Relaxed structures: Fm-3m ThO2(111) on R-3m Al4C3(0001)

3 cells of ThO2(111) on 4 of Al4C3(0001), with [11-2] along [1-210]; the film is strained by −2.7% and −2.7% in the plane and +3.1% along its normal. The learned potential PET-MAD placed the film on the substrate, for up to three pairs of terminations. DFT then relaxed up to 6 Å on each side of the interface, with the rest of the substrate held and the rest of the film rigid, and the same atoms of each slab alone.

The strained slab of Fm-3m ThO2(111) alone (36 O and 18 Th atoms), relaxed in r2SCAN+rVV10:
54
Lattice="6.6608 0 0 -3.3304 5.7685 0 0 0 32" pbc="T T F"
O 3.323 0.004 6.91
O -0.008 1.927 6.91
O 3.323 3.85 6.91
Th 5.543 0.004 7.732
Th 2.213 1.927 7.732
Th -1.118 3.85 7.732
O 1.103 0.004 8.589
O 4.433 1.927 8.589
O 1.103 3.85 8.589
O 5.543 0.004 10.161
O 2.213 1.927 10.161
O -1.118 3.85 10.161
Th 1.103 0.004 11.02
Th 4.433 1.927 11.02
Th 1.103 3.85 11.02
O 3.323 0.004 11.866
O -0.007 1.927 11.866
O 3.323 3.85 11.866
O 1.103 0.003 13.489
O 4.433 1.926 13.489
O 1.103 3.849 13.489
Th 3.324 0.003 14.341
Th -0.007 1.926 14.341
Th 3.324 3.849 14.341
O 5.543 0.004 15.191
O 2.213 1.927 15.191
O -1.117 3.849 15.191
O 3.323 0.003 16.817
O -0.008 1.926 16.817
O 3.323 3.849 16.817
Th 5.544 0.003 17.67
Th 2.213 1.926 17.67
Th -1.117 3.849 17.67
O 1.103 0.004 18.52
O 4.433 1.927 18.52
O 1.103 3.849 18.52
O 5.543 0.003 20.146
O 2.213 1.926 20.146
O -1.118 3.849 20.146
Th 1.102 0.003 21.011
Th 4.433 1.926 21.011
Th 1.102 3.849 21.011
O 3.324 0.003 21.868
O -0.007 1.925 21.868
O 3.324 3.848 21.868
O 1.104 0.004 23.39
O 4.434 1.927 23.39
O 1.104 3.85 23.39
Th 3.325 0.003 24.27
Th -0.006 1.925 24.27
Th 3.325 3.848 24.27
O 5.543 0.004 25.072
O 2.212 1.926 25.072
O -1.118 3.849 25.072
